Relaxed structures from a DFT study of Cr on Rh's site at the top of the slip by 1/6[11-2] on (111) in Rh (Fm-3m)

They can include metastable forms and reference structures, such as a clean host or a free molecule. Learned potentials proposed many of the starting structures, and made any amorphous part.

A guest at one site (CrRh119, net moment 0.4 μB), relaxed in r2SCAN with the slip held:
120
Lattice="8.0634 -4.6554 0 0 9.3109 0 -0.5913 1.2104 22.0072" pbc="T T T"
Rh 5.376 -1.55 1.069
Rh 1.354 0.781 1.082
Rh 4.022 0.781 1.082
Rh 6.718 0.775 1.07
Rh 0.002 3.103 1.07
Rh 2.688 3.093 1.082
Rh 5.374 3.103 1.071
Rh 1.346 5.431 1.069
Rh 4.03 5.43 1.069
Rh 6.721 5.43 1.069
Rh 0 7.761 1.069
Rh 2.688 7.761 1.071
Rh 4.021 -0.756 3.262
Rh 6.72 -0.776 3.262
Rh 0.021 1.552 3.261
Cr 2.688 1.552 3.261
Rh 5.355 1.552 3.262
Rh 1.355 3.86 3.261
Rh 4.021 3.86 3.262
Rh 6.72 3.879 3.262
Rh 0 6.207 3.262
Rh 2.688 6.207 3.262
Rh 5.375 6.207 3.262
Rh 1.355 8.554 3.262
Rh 2.688 0.011 5.442
Rh 1.354 2.323 5.442
Rh 4.021 2.322 5.443
Rh 6.722 -2.327 5.455
Rh 5.374 0.001 5.454
Rh 6.718 2.329 5.455
Rh 0 4.654 5.455
Rh 2.688 4.654 5.453
Rh 5.375 4.653 5.455
Rh 1.346 6.985 5.455
Rh 4.03 6.984 5.455
Rh 0.002 9.312 5.453
Rh 5.372 -1.551 7.646
Rh 1.346 0.777 7.645
Rh 4.03 0.776 7.644
Rh 6.717 0.778 7.647
Rh 2.687 3.102 7.644
Rh 1.343 5.428 7.646
Rh 4.032 5.428 7.646
Rh 6.722 5.434 7.647
Rh 0.004 7.76 7.647
Rh -0.006 3.106 7.658
Rh 5.383 3.108 7.658
Rh 2.687 7.753 7.659
Rh 4.033 -0.775 9.833
Rh 6.721 -0.775 9.832
Rh 0 1.55 9.834
Rh 2.688 1.552 9.828
Rh 5.374 1.551 9.833
Rh 1.345 3.88 9.833
Rh 4.03 3.879 9.834
Rh 6.718 3.879 9.83
Rh 0 6.207 9.832
Rh 2.689 6.208 9.831
Rh 5.376 6.207 9.832
Rh 1.343 8.536 9.834
Rh 4.784 -1.893 12.113
Rh 7.472 -1.893 12.114
Rh 0.753 0.435 12.114
Rh 3.44 0.435 12.112
Rh 6.128 0.434 12.112
Rh 2.097 2.761 12.111
Rh 4.785 2.762 12.113
Rh 7.472 2.762 12.112
Rh 0.753 5.09 12.113
Rh 3.44 5.091 12.111
Rh 6.129 5.09 12.113
Rh 2.096 7.418 12.114
Rh 7.472 -3.445 14.297
Rh 3.44 -1.117 14.297
Rh 6.128 -1.117 14.297
Rh 2.097 1.211 14.296
Rh 4.784 1.211 14.297
Rh 7.472 1.21 14.297
Rh 0.753 3.538 14.296
Rh 3.44 3.538 14.296
Rh 6.128 3.538 14.297
Rh 2.097 5.865 14.296
Rh 4.785 5.866 14.297
Rh 0.753 8.193 14.298
Rh 6.128 -2.669 16.488
Rh 2.097 -0.343 16.491
Rh 4.784 -0.341 16.488
Rh 7.471 -0.341 16.49
Rh 0.753 1.986 16.489
Rh 3.44 1.987 16.489
Rh 6.128 1.986 16.488
Rh 2.097 4.314 16.489
Rh 4.785 4.314 16.491
Rh 7.472 4.314 16.488
Rh 0.753 6.642 16.488
Rh 3.44 6.642 16.488
Rh 4.784 -1.893 18.685
Rh 7.473 -1.893 18.683
Rh 0.753 0.434 18.684
Rh 3.44 0.435 18.683
Rh 6.129 0.434 18.686
Rh 2.096 2.763 18.688
Rh 4.784 2.763 18.684
Rh 7.472 2.762 18.685
Rh 0.753 5.089 18.683
Rh 3.44 5.089 18.684
Rh 6.128 5.09 18.686
Rh 2.097 7.418 18.686
Rh 7.467 -3.448 20.87
Rh 3.441 -1.114 20.882
Rh 6.131 -1.12 20.882
Rh 2.096 1.212 20.884
Rh 4.79 1.208 20.87
Rh 7.475 1.209 20.882
Rh 0.754 3.537 20.884
Rh 3.439 3.537 20.884
Rh 6.126 3.536 20.882
Rh 2.097 5.872 20.87
Rh 4.781 5.865 20.882
Rh 0.752 8.197 20.882

A guest at one site (CrRh119, net moment 0.5 μB), relaxed in r2SCAN with the slip held:
120
Lattice="8.0634 -4.6554 0 0 9.3109 0 -0.5913 1.2104 22.0072" pbc="T T T"
Rh 5.376 -1.552 1.066
Rh 1.344 0.776 1.067
Rh 4.031 0.776 1.068
Rh 6.719 0.776 1.066
Rh -0.001 3.104 1.069
Rh 2.688 3.104 1.067
Rh 5.377 3.104 1.069
Rh 1.344 5.431 1.066
Rh 4.032 5.431 1.066
Rh 6.72 5.431 1.066
Rh 0 7.759 1.066
Rh 2.688 7.758 1.069
Rh 4.031 -0.776 3.262
Rh 6.719 -0.776 3.264
Rh 0.001 1.552 3.261
Rh 2.688 1.552 3.267
Rh 5.375 1.552 3.262
Rh 1.345 3.879 3.262
Rh 4.032 3.879 3.262
Rh 6.719 3.879 3.264
Rh 0 6.207 3.262
Rh 2.688 6.207 3.264
Rh 5.376 6.207 3.262
Rh 1.345 8.535 3.261
Rh 5.381 -0.003 5.449
Rh 2.688 4.662 5.448
Rh -0.007 9.306 5.446
Rh 6.722 -2.331 5.46
Rh 2.688 0.001 5.462
Rh 1.345 2.328 5.462
Rh 4.031 2.327 5.464
Rh 6.718 2.326 5.462
Rh 0.002 4.655 5.46
Rh 5.373 4.655 5.462
Rh 1.343 6.986 5.46
Rh 4.033 6.985 5.46
Rh 5.376 -1.55 7.653
Rh 1.352 0.781 7.655
Rh 4.02 0.78 7.669
Rh 6.717 0.775 7.654
Rh 0.002 3.104 7.652
Rh 2.686 3.091 7.669
Rh 5.374 3.103 7.656
Rh 1.346 5.431 7.652
Rh 4.03 5.429 7.654
Rh 6.724 5.431 7.654
Rh 0.002 7.763 7.654
Rh 2.689 7.761 7.652
Rh 4.018 -0.765 9.831
Rh 6.717 -0.778 9.834
Rh 0.024 1.556 9.828
Cr 2.695 1.555 9.844
Rh 5.355 1.552 9.833
Rh 1.346 3.862 9.829
Rh 4.021 3.861 9.832
Rh 6.722 3.88 9.838
Rh -0.001 6.208 9.836
Rh 2.686 6.207 9.833
Rh 5.376 6.205 9.836
Rh 1.359 8.553 9.829
Rh 4.78 -1.89 12.11
Rh 7.47 -1.893 12.111
Rh 0.755 0.436 12.106
Rh 3.443 0.438 12.095
Rh 6.127 0.436 12.11
Rh 2.101 2.763 12.094
Rh 4.781 2.76 12.113
Rh 7.472 2.763 12.113
Rh 0.754 5.085 12.109
Rh 3.442 5.087 12.11
Rh 6.128 5.089 12.113
Rh 2.096 7.416 12.111
Rh 7.475 -3.443 14.293
Rh 3.439 -1.121 14.303
Rh 6.126 -1.117 14.294
Rh 2.098 1.211 14.285
Rh 4.784 1.211 14.296
Rh 7.472 1.211 14.294
Rh 0.748 3.539 14.303
Rh 3.44 3.537 14.295
Rh 6.13 3.539 14.296
Rh 2.096 5.864 14.294
Rh 4.785 5.865 14.295
Rh 0.755 8.195 14.294
Rh 6.128 -2.669 16.487
Rh 2.096 -0.34 16.488
Rh 4.784 -0.341 16.488
Rh 7.472 -0.342 16.486
Rh 0.753 1.985 16.487
Rh 3.44 1.986 16.485
Rh 6.128 1.987 16.488
Rh 2.097 4.313 16.487
Rh 4.785 4.314 16.487
Rh 7.472 4.314 16.487
Rh 0.753 6.641 16.487
Rh 3.44 6.642 16.486
Rh 4.784 -1.894 18.683
Rh 7.472 -1.893 18.684
Rh 0.753 0.435 18.684
Rh 3.441 0.434 18.683
Rh 6.129 0.434 18.682
Rh 2.097 2.762 18.682
Rh 4.784 2.762 18.683
Rh 7.472 2.762 18.683
Rh 0.752 5.09 18.684
Rh 3.44 5.091 18.682
Rh 6.128 5.09 18.684
Rh 2.096 7.418 18.684
Rh 7.472 -3.445 20.879
Rh 3.441 -1.117 20.879
Rh 6.129 -1.117 20.878
Rh 2.097 1.211 20.879
Rh 4.784 1.211 20.88
Rh 7.472 1.21 20.879
Rh 0.753 3.538 20.879
Rh 3.44 3.537 20.879
Rh 6.128 3.538 20.879
Rh 2.097 5.866 20.878
Rh 4.784 5.866 20.879
Rh 0.753 8.193 20.879

A guest at one site (CrRh119, net moment 0.3 μB), relaxed in r2SCAN with the slip held:
120
Lattice="8.0634 -4.6554 0 0 9.3109 0 -0.5913 1.2104 22.0072" pbc="T T T"
Rh 5.375 -1.552 1.068
Rh 1.344 0.776 1.071
Rh 4.031 0.777 1.067
Rh 6.719 0.776 1.068
Rh 0 3.103 1.066
Rh 2.688 3.103 1.066
Rh 5.376 3.104 1.069
Rh 1.344 5.431 1.068
Rh 4.032 5.431 1.067
Rh 6.72 5.431 1.066
Rh 0.001 7.759 1.066
Rh 2.687 7.759 1.067
Rh 4.037 -0.779 3.254
Rh 6.723 -0.777 3.265
Rh 5.373 1.55 3.265
Rh 0.002 1.551 3.267
Rh 2.686 1.551 3.268
Rh 1.344 3.886 3.253
Rh 4.028 3.878 3.265
Rh 6.714 3.876 3.253
Rh 0 6.21 3.265
Rh 2.689 6.21 3.265
Rh 5.378 6.206 3.265
Rh 1.344 8.537 3.267
Rh 6.721 -2.328 5.462
Rh 2.677 0.007 5.476
Rh 5.374 -0.001 5.46
Rh 1.344 2.315 5.476
Rh 4.031 2.327 5.462
Rh 6.72 2.33 5.461
Rh 0.002 4.655 5.461
Rh 2.686 4.655 5.46
Rh 5.377 4.655 5.46
Rh 1.344 6.985 5.462
Rh 4.032 6.986 5.461
Rh 0.01 9.316 5.473
Rh 5.374 -1.552 7.65
Rh 0.009 3.086 7.649
Rh 5.376 3.104 7.649
Rh 1.343 5.43 7.65
Rh 6.743 5.431 7.649
Rh 0.012 7.78 7.65
Cr 1.348 0.778 7.67
Rh 4.008 0.775 7.65
Rh 6.719 0.777 7.651
Rh 2.675 3.083 7.65
Rh 4.031 5.43 7.651
Rh 2.678 7.776 7.65
Rh 4.029 -0.776 9.831
Rh 6.718 -0.778 9.829
Rh 0.007 1.541 9.816
Rh 2.687 1.551 9.817
Rh 5.377 1.553 9.83
Rh 1.342 3.878 9.83
Rh 4.034 3.879 9.831
Rh 6.721 3.881 9.829
Rh 0.002 6.207 9.83
Rh 2.686 6.206 9.829
Rh 5.377 6.209 9.83
Rh 1.338 8.547 9.815
Rh 4.784 -1.893 12.111
Rh 7.472 -1.888 12.117
Rh 0.754 0.436 12.104
Rh 3.439 0.434 12.11
Rh 6.126 0.436 12.111
Rh 2.095 2.761 12.11
Rh 4.782 2.761 12.114
Rh 7.473 2.763 12.109
Rh 0.752 5.089 12.111
Rh 3.44 5.088 12.111
Rh 6.129 5.09 12.109
Rh 2.101 7.414 12.117
Rh 7.472 -3.446 14.293
Rh 3.441 -1.118 14.298
Rh 6.129 -1.117 14.294
Rh 2.096 1.21 14.293
Rh 4.784 1.211 14.296
Rh 7.471 1.211 14.295
Rh 0.753 3.539 14.298
Rh 3.44 3.538 14.296
Rh 6.129 3.538 14.296
Rh 2.097 5.867 14.294
Rh 4.785 5.865 14.295
Rh 0.752 8.194 14.293
Rh 6.128 -2.669 16.487
Rh 2.097 -0.341 16.488
Rh 4.785 -0.341 16.487
Rh 7.473 -0.342 16.487
Rh 0.753 1.986 16.487
Rh 3.44 1.987 16.487
Rh 6.128 1.986 16.488
Rh 2.096 4.314 16.486
Rh 4.784 4.314 16.488
Rh 7.472 4.314 16.487
Rh 0.752 6.642 16.488
Rh 3.44 6.642 16.487
Rh 4.785 -1.893 18.684
Rh 7.472 -1.893 18.684
Rh 0.752 0.435 18.683
Rh 3.44 0.435 18.684
Rh 6.128 0.434 18.684
Rh 2.096 2.762 18.684
Rh 4.784 2.762 18.684
Rh 7.472 2.762 18.684
Rh 0.753 5.09 18.683
Rh 3.441 5.09 18.684
Rh 6.128 5.09 18.684
Rh 2.097 7.418 18.684
Rh 7.473 -3.445 20.879
Rh 3.44 -1.117 20.879
Rh 6.127 -1.117 20.881
Rh 2.096 1.211 20.88
Rh 4.784 1.21 20.879
Rh 7.472 1.21 20.879
Rh 0.753 3.538 20.88
Rh 3.442 3.538 20.882
Rh 6.128 3.538 20.879
Rh 2.096 5.866 20.879
Rh 4.784 5.866 20.879
Rh 0.753 8.192 20.881

A guest at one site (CrRh119), relaxed in r2SCAN with the slip held:
120
Lattice="8.0634 -4.6554 0 0 9.3109 0 -0.5913 1.2104 22.0072" pbc="T T T"
Rh 5.378 -1.554 1.069
Rh 1.344 0.778 1.071
Rh 4.037 0.773 1.058
Rh 6.723 0.775 1.069
Rh 0.001 3.103 1.071
Rh 2.686 3.103 1.071
Rh 5.373 3.101 1.069
Rh 1.344 5.438 1.058
Rh 4.029 5.43 1.069
Rh 6.714 5.428 1.058
Rh -0.001 7.762 1.069
Rh 2.689 7.762 1.069
Rh 4.032 -0.774 3.265
Rh 6.721 -0.777 3.266
Rh 0.01 1.557 3.277
Rh 2.678 1.557 3.277
Rh 5.374 1.551 3.265
Rh 1.344 3.868 3.277
Rh 4.03 3.878 3.266
Rh 6.72 3.882 3.265
Rh 0.002 6.206 3.265
Rh 2.686 6.206 3.265
Rh 5.377 6.206 3.265
Rh 1.344 8.537 3.266
Rh 6.741 -2.328 5.457
Rh 2.677 0.02 5.458
Rh 5.376 0 5.458
Cr 1.342 2.327 5.457
Rh 4.01 2.328 5.458
Rh 6.72 2.328 5.457
Rh 0.011 4.636 5.457
Rh 2.677 4.637 5.457
Rh 5.375 4.655 5.457
Rh 1.344 6.984 5.458
Rh 4.032 6.983 5.457
Rh 0.011 9.33 5.458
Rh 5.378 -1.551 7.646
Rh 1.344 0.788 7.634
Rh 4.031 0.777 7.645
Rh 6.72 0.773 7.646
Rh 0.011 3.097 7.634
Rh 2.676 3.097 7.631
Rh 5.374 3.105 7.646
Rh 1.344 5.43 7.645
Rh 4.031 5.429 7.646
Rh 6.721 5.432 7.645
Rh 0.002 7.76 7.646
Rh 2.686 7.761 7.647
Rh 4.029 -0.775 9.83
Rh 6.717 -0.772 9.844
Rh -0.002 1.551 9.83
Rh 2.687 1.554 9.827
Rh 5.374 1.554 9.832
Rh 1.345 3.878 9.827
Rh 4.035 3.881 9.844
Rh 6.721 3.88 9.829
Rh -0.001 6.204 9.829
Rh 2.689 6.205 9.831
Rh 5.377 6.208 9.829
Rh 1.347 8.53 9.844
Rh 4.785 -1.893 12.111
Rh 7.474 -1.893 12.113
Rh 0.753 0.435 12.113
Rh 3.441 0.434 12.112
Rh 6.127 0.434 12.112
Rh 2.096 2.762 12.108
Rh 4.784 2.762 12.115
Rh 7.472 2.763 12.111
Rh 0.753 5.091 12.112
Rh 3.44 5.09 12.115
Rh 6.128 5.09 12.111
Rh 2.095 7.417 12.112
Rh 7.472 -3.445 14.296
Rh 3.44 -1.118 14.295
Rh 6.128 -1.118 14.297
Rh 2.097 1.211 14.296
Rh 4.784 1.211 14.297
Rh 7.472 1.21 14.295
Rh 0.753 3.538 14.295
Rh 3.44 3.538 14.297
Rh 6.129 3.538 14.296
Rh 2.096 5.866 14.296
Rh 4.785 5.866 14.297
Rh 0.752 8.194 14.297
Rh 6.128 -2.669 16.489
Rh 2.097 -0.341 16.489
Rh 4.785 -0.341 16.489
Rh 7.473 -0.341 16.488
Rh 0.753 1.987 16.488
Rh 3.44 1.987 16.489
Rh 6.128 1.986 16.488
Rh 2.096 4.313 16.489
Rh 4.784 4.314 16.489
Rh 7.472 4.314 16.489
Rh 0.752 6.641 16.488
Rh 3.44 6.642 16.488
Rh 4.784 -1.893 18.684
Rh 7.472 -1.893 18.685
Rh 0.753 0.433 18.686
Rh 3.44 0.435 18.684
Rh 6.127 0.435 18.686
Rh 2.096 2.763 18.685
Rh 4.784 2.762 18.684
Rh 7.472 2.762 18.684
Rh 0.753 5.09 18.685
Rh 3.442 5.091 18.687
Rh 6.128 5.09 18.684
Rh 2.097 7.418 18.684
Rh 7.472 -3.445 20.878
Rh 3.44 -1.117 20.88
Rh 6.129 -1.117 20.879
Rh 2.096 1.211 20.879
Rh 4.785 1.21 20.88
Rh 7.472 1.21 20.878
Rh 0.753 3.538 20.884
Rh 3.44 3.538 20.879
Rh 6.128 3.538 20.88
Rh 2.096 5.865 20.879
Rh 4.784 5.866 20.881
Rh 0.753 8.194 20.881

A guest at one site (CrRh119, net moment 0.6 μB), relaxed in r2SCAN with the slip held:
120
Lattice="8.0634 -4.6554 0 0 9.3109 0 -0.5913 1.2104 22.0072" pbc="T T T"
Rh 5.376 -1.551 1.067
Cr 1.344 0.775 1.067
Rh 4.01 0.776 1.067
Rh 6.72 0.776 1.067
Rh 0.011 3.085 1.066
Rh 2.676 3.084 1.067
Rh 5.376 3.104 1.067
Rh 1.344 5.431 1.067
Rh 4.032 5.431 1.067
Rh 6.741 5.431 1.066
Rh 0.011 7.779 1.067
Rh 2.677 7.778 1.067
Rh 0.01 1.546 3.247
Rh 2.678 1.547 3.247
Rh 1.344 8.546 3.246
Rh 4.03 -0.775 3.258
Rh 6.719 -0.778 3.259
Rh 5.374 1.553 3.259
Rh 1.344 3.878 3.258
Rh 4.032 3.877 3.259
Rh 6.721 3.881 3.258
Rh 0.002 6.209 3.259
Rh 2.686 6.208 3.259
Rh 5.377 6.208 3.259
Rh 6.714 -2.325 5.466
Rh 2.686 0.001 5.453
Rh 5.373 0.002 5.455
Rh 1.344 2.326 5.453
Rh 4.037 2.331 5.467
Rh 6.723 2.329 5.455
Rh -0.001 4.652 5.455
Rh 2.688 4.652 5.455
Rh 5.378 4.658 5.455
Rh 1.344 6.977 5.466
Rh 4.029 6.984 5.455
Rh 0.002 9.312 5.453
Rh 5.375 -1.552 7.648
Rh 1.344 0.776 7.644
Rh 6.72 0.776 7.649
Rh 0 3.103 7.649
Rh 2.688 3.104 7.65
Rh 5.376 3.104 7.648
Rh 1.344 5.431 7.648
Rh 4.032 5.431 7.648
Rh 6.72 5.431 7.649
Rh 0 7.76 7.65
Rh 2.688 7.76 7.65
Rh 4.032 0.776 7.65
Rh 4.032 -0.777 9.831
Rh 6.72 -0.776 9.833
Rh 0.001 1.552 9.831
Rh 2.687 1.552 9.831
Rh 5.375 1.552 9.834
Rh 1.343 3.88 9.83
Rh 4.031 3.879 9.834
Rh 6.719 3.88 9.831
Rh 0.001 6.207 9.833
Rh 2.688 6.208 9.834
Rh 5.376 6.207 9.833
Rh 1.344 8.536 9.832
Rh 4.784 -1.893 12.113
Rh 7.473 -1.894 12.113
Rh 0.752 0.435 12.112
Rh 3.44 0.435 12.114
Rh 6.128 0.434 12.113
Rh 2.097 2.762 12.113
Rh 4.784 2.762 12.114
Rh 7.472 2.763 12.113
Rh 0.752 5.09 12.113
Rh 3.44 5.089 12.113
Rh 6.129 5.09 12.113
Rh 2.097 7.418 12.114
Rh 7.472 -3.445 14.297
Rh 3.44 -1.117 14.297
Rh 6.127 -1.117 14.299
Rh 2.096 1.211 14.297
Rh 4.784 1.21 14.297
Rh 7.472 1.21 14.297
Rh 0.753 3.538 14.297
Rh 3.442 3.539 14.3
Rh 6.128 3.538 14.296
Rh 2.096 5.866 14.296
Rh 4.784 5.866 14.297
Rh 0.753 8.192 14.299
Rh 6.129 -2.669 16.487
Rh 2.096 -0.341 16.488
Rh 4.784 -0.341 16.49
Rh 7.472 -0.342 16.488
Rh 0.753 1.986 16.493
Rh 3.44 1.986 16.488
Rh 6.128 1.986 16.489
Rh 2.096 4.314 16.488
Rh 4.784 4.314 16.49
Rh 7.473 4.314 16.488
Rh 0.753 6.642 16.49
Rh 3.44 6.642 16.489
Rh 4.787 -1.896 18.687
Rh 7.473 -1.894 18.688
Rh 0.753 0.436 18.689
Rh 3.446 0.431 18.675
Rh 6.132 0.433 18.687
Rh 2.095 2.761 18.689
Rh 4.782 2.76 18.687
Rh 7.471 2.766 18.687
Rh 0.753 5.097 18.675
Rh 3.437 5.089 18.687
Rh 6.122 5.087 18.675
Rh 2.097 7.421 18.687
Rh 7.482 -3.439 20.895
Rh 3.44 -1.115 20.882
Rh 6.13 -1.118 20.883
Rh 2.087 1.217 20.894
Rh 4.782 1.209 20.882
Rh 7.474 1.209 20.882
Rh 0.753 3.527 20.895
Rh 3.439 3.537 20.884
Rh 6.129 3.54 20.882
Rh 2.095 5.864 20.882
Rh 4.786 5.865 20.882
Rh 0.753 8.196 20.883
